Relaxed structures from a DFT study of these cases:
- Mo(CO)6 adsorbed on a full inhibitor layer of methanethiol (bound by MeSH → CH3S* + ½ H2; 8.1 per nm²) on bare W(110)
- the reaction [CH3S]* + Mo(CO)6 → [CH3S]Mo(CO)5* + CO at a full inhibitor layer of methanethiol (bound by MeSH → CH3S* + ½ H2; 8.1 per nm²) on bare W(110)
- the reaction Mo(CO)6 → Mo(CO)5* + CO* at a full inhibitor layer of methanethiol (bound by MeSH → CH3S* + ½ H2; 8.1 per nm²) on bare W(110)
- Mo(CO)6 adsorbed on a full inhibitor layer of methanethiol (bound by MeSH → CH3S* + ½ H2; 8.1 per nm²), less one molecule per cell, on bare W(110)
- the reaction [CH3S]* + Mo(CO)6 → [CH3S]Mo(CO)5* + CO at a full inhibitor layer of methanethiol (bound by MeSH → CH3S* + ½ H2; 8.1 per nm²), less one molecule per cell, on bare W(110)
- the reaction Mo(CO)6 → Mo(CO)5* + CO* at a full inhibitor layer of methanethiol (bound by MeSH → CH3S* + ½ H2; 8.1 per nm²), less one molecule per cell, on bare W(110)

They can include metastable forms and reference structures, such as a clean host or a free molecule. Learned potentials proposed many of the starting structures, and made any amorphous part.

A slab (C17H33MoO6S11W84), relaxed in r2SCAN+rVV10 with the first 42 atoms held:
152
Lattice="12.9382 0 0 -5.9863 11.47 0 0 0 30" pbc="T T F"
W 3.862 0.273 6
W 11.586 0.819 6
W 6.373 1.365 6
W 1.159 1.912 6
W 8.883 2.458 6
W 3.669 3.004 6
W -1.545 3.55 6
W 6.179 4.096 6
W 0.965 4.643 6
W 8.69 5.189 6
W 3.476 5.735 6
W -1.738 6.281 6
W 5.986 6.827 6
W 0.772 7.374 6
W 8.497 7.92 6
W 3.283 8.466 6
W -1.931 9.012 6
W 5.793 9.558 6
W 0.579 10.104 6
W -4.635 10.651 6
W 3.09 11.197 6
W 0 0 8.235
W 7.724 0.546 8.235
W 2.51 1.092 8.235
W 10.235 1.639 8.235
W 5.021 2.185 8.235
W -0.193 2.731 8.235
W 7.531 3.277 8.235
W 2.317 3.823 8.235
W 10.042 4.37 8.235
W 4.828 4.916 8.235
W -0.386 5.462 8.235
W 7.338 6.008 8.235
W 2.124 6.554 8.235
W -3.09 7.101 8.235
W 4.635 7.647 8.235
W -0.579 8.193 8.235
W 7.145 8.739 8.235
W 1.931 9.285 8.235
W -3.283 9.832 8.235
W 4.441 10.378 8.235
W -0.772 10.924 8.235
W 8.906 2.467 10.414
W 3.438 5.752 10.412
W 8.457 7.918 10.424
W 5.786 9.572 10.442
W -4.607 10.631 10.427
W 3.88 0.286 10.488
W 11.601 0.814 10.45
W 6.386 1.392 10.507
W 1.169 1.906 10.467
W 3.678 3.016 10.477
W -1.519 3.564 10.512
W 6.179 4.095 10.479
W 0.963 4.63 10.465
W 8.684 5.176 10.506
W -1.746 6.286 10.467
W 5.97 6.814 10.502
W 0.744 7.395 10.487
W 3.282 8.495 10.49
W -1.934 8.996 10.451
W 0.571 10.093 10.494
W 3.09 11.18 10.489
W 10.213 1.638 12.549
W -3.154 7.142 12.542
W -5.947 11.395 12.549
W 2.285 3.706 12.637
W 2.153 6.571 12.588
W 4.657 7.748 12.619
W -3.283 9.817 12.648
W -0.79 10.882 12.61
W 7.721 0.561 12.654
W 2.565 1.063 12.671
W 5.089 2.255 12.734
W 7.816 3.255 12.723
W 4.592 5.021 12.684
W 7.267 6.003 12.72
W -0.589 8.125 12.743
W 7.162 8.719 12.661
W -0.204 2.626 12.765
W 10.121 4.43 12.773
W -0.234 5.365 12.757
W 1.933 9.301 12.839
W 4.467 10.433 12.785
S 6.14 4.094 14.161
S 11.679 0.86 14.305
S -1.776 6.486 14.333
S 6.027 0.794 14.41
S 3.658 6.365 14.431
S 0.692 4.014 14.544
S 7.66 7.546 14.719
S -3.068 11.114 14.716
S 9.258 3.246 14.782
S 0.352 9.07 14.762
S 3.487 9.578 14.82
H -5.322 10.48 15.398
H 8.92 0.391 15.553
H 0.959 6.854 15.575
H 5.444 7.915 15.717
H 8.417 5.316 15.821
C 5.966 3.788 15.939
C -4.375 10.641 15.912
C 0.925 7.853 16.007
C 2.894 10.863 15.992
C 11.734 0.865 16.145
H 4.927 3.52 16.108
H -1.144 3.984 16.094
C -2.063 7.057 16.062
C 6.438 7.695 16.095
H -1.773 8.106 16.072
H 6.627 2.962 16.182
C -0.067 4.064 16.229
C 8.942 4.428 16.173
H -3.133 6.964 16.224
H 1.866 10.605 16.238
C 5.659 0.537 16.29
C 3.571 6.085 16.252
H 1.921 8.167 16.303
H -0.224 1.228 16.438
H 2.714 5.436 16.428
H -4.05 9.708 16.374
H -0.499 10.944 16.426
H 4.783 1.142 16.493
H 10.937 1.513 16.502
H 6.251 4.672 16.501
H 5.61 11.309 16.48
H 9.91 4.705 16.582
H 4.482 5.611 16.592
H 0.212 5.004 16.704
H 6.446 6.788 16.7
H 3.449 7.044 16.747
H 6.786 8.525 16.712
H -4.451 11.416 16.673
H 6.591 0.911 16.755
H 0.303 3.226 16.814
H -1.487 6.466 16.768
H 0.27 7.901 16.875
H 3.505 10.804 16.892
H 8.383 3.913 16.952
C 2.224 2.19 17.759
O 3.119 2.874 17.758
O 9.505 1.853 18.552
C 8.428 1.465 18.677
Mo 6.528 0.811 18.988
O 1.639 9.284 18.996
C 1.223 10.353 18.961
C 5.955 2.765 19.07
C 4.603 0.15 19.226
O 5.692 3.88 19.169
O -2.463 11.249 19.343
C 6.826 0.866 20.913
O 7.003 0.899 22.05

A slab (C17H33MoO6S11W84), relaxed in r2SCAN+rVV10 with the first 42 atoms held:
152
Lattice="12.9382 0 0 -5.9863 11.47 0 0 0 30" pbc="T T F"
W 3.862 0.273 6
W 11.586 0.819 6
W 6.373 1.365 6
W 1.159 1.912 6
W 8.883 2.458 6
W 3.669 3.004 6
W -1.545 3.55 6
W 6.179 4.096 6
W 0.965 4.643 6
W 8.69 5.189 6
W 3.476 5.735 6
W -1.738 6.281 6
W 5.986 6.827 6
W 0.772 7.374 6
W 8.497 7.92 6
W 3.283 8.466 6
W -1.931 9.012 6
W 5.793 9.558 6
W 0.579 10.104 6
W -4.635 10.651 6
W 3.09 11.197 6
W 0 0 8.235
W 7.724 0.546 8.235
W 2.51 1.092 8.235
W 10.235 1.639 8.235
W 5.021 2.185 8.235
W -0.193 2.731 8.235
W 7.531 3.277 8.235
W 2.317 3.823 8.235
W 10.042 4.37 8.235
W 4.828 4.916 8.235
W -0.386 5.462 8.235
W 7.338 6.008 8.235
W 2.124 6.554 8.235
W -3.09 7.101 8.235
W 4.635 7.647 8.235
W -0.579 8.193 8.235
W 7.145 8.739 8.235
W 1.931 9.285 8.235
W -3.283 9.832 8.235
W 4.441 10.378 8.235
W -0.772 10.924 8.235
W 8.886 2.474 10.423
W 3.462 5.729 10.45
W 8.464 7.918 10.433
W -1.927 8.997 10.446
W 5.781 9.573 10.45
W -4.61 10.64 10.425
W 3.87 0.284 10.493
W 11.589 0.823 10.454
W 6.375 1.368 10.472
W 1.167 1.926 10.499
W 3.671 3.02 10.478
W -1.554 3.545 10.492
W 6.184 4.102 10.455
W 0.962 4.61 10.483
W 8.69 5.191 10.486
W -1.742 6.264 10.471
W 5.972 6.821 10.501
W 0.766 7.398 10.464
W 3.292 8.484 10.482
W 0.573 10.097 10.493
W 3.088 11.183 10.491
W 10.186 1.67 12.582
W 7.564 3.34 12.559
W -0.39 5.414 12.585
W 2.115 6.524 12.561
W -3.094 7.101 12.556
W 4.633 7.696 12.604
W 7.181 8.75 12.644
W -3.27 9.792 12.635
W -0.777 10.891 12.636
W -5.954 11.406 12.563
W 7.703 0.595 12.658
W 2.557 1.062 12.683
W 5.01 2.173 12.68
W 4.812 4.9 12.748
W -0.56 8.151 12.748
W -0.205 2.657 12.764
W 2.267 3.793 12.833
W 10.035 4.345 12.831
W 7.318 6.076 12.787
W 1.94 9.271 12.805
W 4.474 10.434 12.751
S 11.58 0.764 14.308
S 6.506 4.443 14.389
S 3.201 5.445 14.413
S -1.68 6.583 14.364
S 6.059 0.878 14.456
S 3.659 9.097 14.547
S 7.709 7.663 14.737
S -2.968 11.067 14.677
S 0.742 3.592 14.803
S 0.484 9.004 14.793
H 8.986 1.634 15.068
H -5.167 10.485 15.532
S 9.861 3.821 15.632
H 0.647 6.678 15.559
H 1.238 1.395 15.666
H 5.46 7.341 15.696
C 8.848 2.338 15.892
H 7.792 2.585 15.921
C 1.025 7.639 15.904
H 2.11 7.602 15.903
H 3.002 10.942 15.945
C 1.47 2.398 15.997
H 2.551 2.523 15.999
C -2.028 7.275 16.031
C 6.39 7.803 16.022
H -1.869 8.351 15.958
C -4.168 10.536 15.968
C 11.638 0.929 16.133
C 5.782 0.535 16.249
C 6.457 4.566 16.205
C 3.25 5.218 16.231
H -3.074 7.046 16.204
H 6.225 8.87 16.177
C 3.383 9.947 16.168
H 11.774 1.991 16.33
H -3.874 9.543 16.304
H 3.797 4.304 16.447
H -0.165 10.929 16.408
H 12.453 0.326 16.521
H 10.691 0.596 16.532
H 4.798 0.929 16.497
H 7.493 4.715 16.515
H 5.836 5.406 16.487
H 6.051 3.637 16.603
H 2.22 5.144 16.573
H 3.741 6.081 16.68
H 2.654 9.385 16.746
H 4.33 9.982 16.701
H 6.565 1.047 16.807
H 9.123 1.868 16.835
H -1.39 6.817 16.777
H -4.119 11.237 16.802
H 6.759 7.358 16.946
H 0.659 7.859 16.908
H 1.055 2.595 16.988
C -0.852 4.89 18.125
O 0.257 5.191 18.084
Mo 10.161 4.258 18.372
C 9.32 6.115 18.416
O 8.813 7.13 18.606
C 8.316 3.473 18.734
C 10.92 2.41 18.776
O 7.308 2.995 19.011
O 11.326 1.416 19.187
C 5.64 5.982 19.308
C 10.364 4.528 20.298
O 6.236 5.867 20.255
O 10.485 4.694 21.433

A slab (C16H33MoO5S11W84), relaxed in r2SCAN+rVV10 with the first 42 atoms held:
150
Lattice="12.9382 0 0 -5.9863 11.47 0 0 0 30" pbc="T T F"
W 3.862 0.273 6
W 11.586 0.819 6
W 6.373 1.365 6
W 1.159 1.912 6
W 8.883 2.458 6
W 3.669 3.004 6
W -1.545 3.55 6
W 6.179 4.096 6
W 0.965 4.643 6
W 8.69 5.189 6
W 3.476 5.735 6
W -1.738 6.281 6
W 5.986 6.827 6
W 0.772 7.374 6
W 8.497 7.92 6
W 3.283 8.466 6
W -1.931 9.012 6
W 5.793 9.558 6
W 0.579 10.104 6
W -4.635 10.651 6
W 3.09 11.197 6
W 0 0 8.235
W 7.724 0.546 8.235
W 2.51 1.092 8.235
W 10.235 1.639 8.235
W 5.021 2.185 8.235
W -0.193 2.731 8.235
W 7.531 3.277 8.235
W 2.317 3.823 8.235
W 10.042 4.37 8.235
W 4.828 4.916 8.235
W -0.386 5.462 8.235
W 7.338 6.008 8.235
W 2.124 6.554 8.235
W -3.09 7.101 8.235
W 4.635 7.647 8.235
W -0.579 8.193 8.235
W 7.145 8.739 8.235
W 1.931 9.285 8.235
W -3.283 9.832 8.235
W 4.441 10.378 8.235
W -0.772 10.924 8.235
W 8.886 2.474 10.423
W 3.463 5.729 10.45
W 8.465 7.918 10.434
W -1.927 8.997 10.446
W 5.782 9.573 10.45
W -4.61 10.64 10.425
W 3.87 0.284 10.493
W 11.589 0.823 10.454
W 6.375 1.368 10.471
W 1.167 1.926 10.499
W 3.671 3.02 10.478
W -1.554 3.545 10.492
W 6.184 4.102 10.455
W 0.961 4.61 10.483
W 8.69 5.191 10.486
W -1.742 6.264 10.471
W 5.972 6.821 10.501
W 0.766 7.398 10.463
W 3.292 8.484 10.482
W 0.573 10.097 10.493
W 3.088 11.183 10.491
W 10.186 1.67 12.582
W 7.562 3.341 12.56
W -0.391 5.415 12.586
W 2.115 6.524 12.561
W -3.093 7.101 12.556
W 4.634 7.697 12.604
W 7.182 8.751 12.644
W -3.27 9.792 12.635
W -0.777 10.891 12.636
W -5.953 11.406 12.563
W 7.703 0.596 12.658
W 2.557 1.062 12.683
W 5.01 2.173 12.678
W 4.814 4.9 12.749
W -0.559 8.152 12.747
W -0.205 2.658 12.763
W 2.267 3.793 12.832
W 10.035 4.343 12.833
W 7.319 6.077 12.789
W 1.941 9.271 12.805
W 4.475 10.434 12.751
S 11.58 0.762 14.307
S 6.508 4.446 14.392
S 3.201 5.445 14.412
S -1.68 6.588 14.368
S 6.059 0.881 14.456
S 3.658 9.098 14.547
S 7.71 7.665 14.738
S -2.967 11.068 14.677
S 0.742 3.594 14.801
S 0.485 9.006 14.791
H 8.982 1.636 15.064
H -5.164 10.489 15.535
S 9.865 3.823 15.617
H 0.644 6.681 15.562
H 1.237 1.398 15.665
H 5.462 7.34 15.695
C 8.852 2.342 15.889
H 7.796 2.59 15.927
C 1.025 7.642 15.904
H 2.11 7.602 15.9
H 3.001 10.945 15.945
C 1.469 2.4 15.995
H 2.551 2.524 15.997
C -2.028 7.287 16.032
C 6.389 7.807 16.022
H -1.868 8.362 15.956
C -4.166 10.538 15.969
C 11.639 0.93 16.131
C 5.784 0.536 16.248
C 6.465 4.567 16.21
C 3.25 5.216 16.23
H -3.075 7.059 16.205
H 6.218 8.874 16.168
C 3.382 9.95 16.167
H 11.775 1.991 16.328
H -3.872 9.545 16.305
H 3.803 4.306 16.446
H -0.165 10.93 16.407
H 12.455 0.327 16.52
H 10.693 0.597 16.533
H 4.801 0.933 16.498
H 7.502 4.715 16.515
H 5.847 5.409 16.493
H 6.06 3.638 16.608
H 2.221 5.137 16.571
H 3.734 6.085 16.675
H 2.653 9.388 16.745
H 4.329 9.986 16.701
H 6.569 1.046 16.806
H 9.134 1.873 16.83
H -1.392 6.83 16.78
H -4.115 11.24 16.803
H 6.76 7.372 16.95
H 0.662 7.865 16.909
H 1.055 2.598 16.986
C -0.827 4.898 18.116
O 0.28 5.206 18.079
Mo 10.19 4.259 18.364
C 9.337 6.113 18.421
O 8.824 7.123 18.621
C 8.345 3.479 18.744
C 10.947 2.414 18.771
O 7.338 3.008 19.032
O 11.354 1.421 19.187
C 10.411 4.526 20.288
O -2.397 4.692 21.422

A slab (C17H33MoO6S11W84), relaxed in r2SCAN+rVV10 with the first 42 atoms held:
152
Lattice="12.9382 0 0 -5.9863 11.47 0 0 0 30" pbc="T T F"
W 3.862 0.273 6
W 11.586 0.819 6
W 6.373 1.365 6
W 1.159 1.912 6
W 8.883 2.458 6
W 3.669 3.004 6
W -1.545 3.55 6
W 6.179 4.096 6
W 0.965 4.643 6
W 8.69 5.189 6
W 3.476 5.735 6
W -1.738 6.281 6
W 5.986 6.827 6
W 0.772 7.374 6
W 8.497 7.92 6
W 3.283 8.466 6
W -1.931 9.012 6
W 5.793 9.558 6
W 0.579 10.104 6
W -4.635 10.651 6
W 3.09 11.197 6
W 0 0 8.235
W 7.724 0.546 8.235
W 2.51 1.092 8.235
W 10.235 1.639 8.235
W 5.021 2.185 8.235
W -0.193 2.731 8.235
W 7.531 3.277 8.235
W 2.317 3.823 8.235
W 10.042 4.37 8.235
W 4.828 4.916 8.235
W -0.386 5.462 8.235
W 7.338 6.008 8.235
W 2.124 6.554 8.235
W -3.09 7.101 8.235
W 4.635 7.647 8.235
W -0.579 8.193 8.235
W 7.145 8.739 8.235
W 1.931 9.285 8.235
W -3.283 9.832 8.235
W 4.441 10.378 8.235
W -0.772 10.924 8.235
W 0.978 4.62 10.444
W 3.468 5.728 10.449
W 8.461 7.917 10.422
W 5.777 9.573 10.449
W -4.622 10.647 10.423
W 3.873 0.286 10.497
W 11.58 0.812 10.476
W 6.381 1.354 10.474
W 1.171 1.922 10.475
W 8.901 2.465 10.463
W 3.679 3.023 10.473
W -1.564 3.535 10.491
W 6.193 4.101 10.462
W 8.686 5.196 10.476
W -1.747 6.277 10.451
W 5.972 6.82 10.501
W 0.76 7.401 10.469
W 3.286 8.482 10.483
W -1.919 9.019 10.464
W 0.57 10.099 10.496
W 3.094 11.192 10.517
W 5.016 2.195 12.647
W 7.538 3.326 12.566
W -0.349 5.423 12.571
W 2.104 6.511 12.563
W -3.107 7.126 12.566
W 4.637 7.691 12.609
W 7.175 8.747 12.631
W -3.317 9.765 12.577
W 6.973 11.426 12.583
W 7.711 0.592 12.667
W 2.547 1.099 12.655
W -0.134 2.718 12.659
W 10.07 4.387 12.742
W -0.58 8.143 12.745
W 10.205 1.683 12.828
W 2.3 3.789 12.818
W 4.825 4.9 12.77
W 7.333 6.089 12.786
W 1.884 9.257 12.812
W 4.416 10.366 12.763
W -0.812 10.948 12.756
S -1.75 6.286 14.288
S 11.525 0.32 14.387
S 6.534 4.513 14.424
S 3.192 5.457 14.423
S -2.668 11.067 14.449
S 6.15 0.995 14.473
S 3.568 9.005 14.56
S 7.776 7.73 14.741
S 10.243 3.138 14.837
S 0.823 3.378 14.816
S 0.382 8.946 14.828
H 7.949 2.661 15.536
H 0.577 6.6 15.518
H 1.315 1.126 15.625
H 5.529 7.474 15.718
C 0.885 7.558 15.934
H 3.029 10.906 15.933
C 1.55 2.131 15.964
H 2.631 2.263 15.971
C 8.912 2.757 16.026
H 1.966 7.558 16.043
C 6.47 7.917 16.041
H -4.178 10.058 16.035
C -3.12 10.316 16.074
C 11.669 0.602 16.182
C 6.459 4.739 16.239
C 3.192 5.145 16.227
C -2.127 6.226 16.242
H 6.327 8.99 16.175
H -2.518 9.415 16.186
C 3.313 9.882 16.171
C 5.911 0.596 16.265
H 11.991 1.634 16.296
H 9.764 5.948 16.273
H 3.77 4.244 16.417
H -0.047 10.985 16.399
H 9.171 1.815 16.51
H 2.155 5.007 16.521
H 5.703 5.475 16.475
H 4.946 1.008 16.557
H 7.435 5.089 16.565
H -1.422 5.462 16.592
H -1.933 7.245 16.557
H 6.424 11.376 16.57
H 10.714 0.459 16.672
H 6.225 3.777 16.694
H 3.619 6.008 16.737
H 2.508 9.387 16.71
H 4.234 9.832 16.749
H 6.715 1.081 16.817
H 8.905 3.541 16.786
H 0.415 7.728 16.906
H -2.907 11.028 16.871
H 1.138 2.314 16.959
H 6.822 7.473 16.973
O 11.053 2.545 18.703
C -1.854 3.693 18.757
C 7.313 9.986 18.835
O 1.426 5.509 18.944
C 0.279 5.587 18.908
Mo -1.754 5.721 18.952
C 9.151 5.888 18.979
O 8.006 6 18.998
C -1.598 7.754 19.101
O -1.501 8.896 19.174
O -4.811 9.548 19.477
C -1.718 5.53 20.891
O -1.702 5.418 22.038
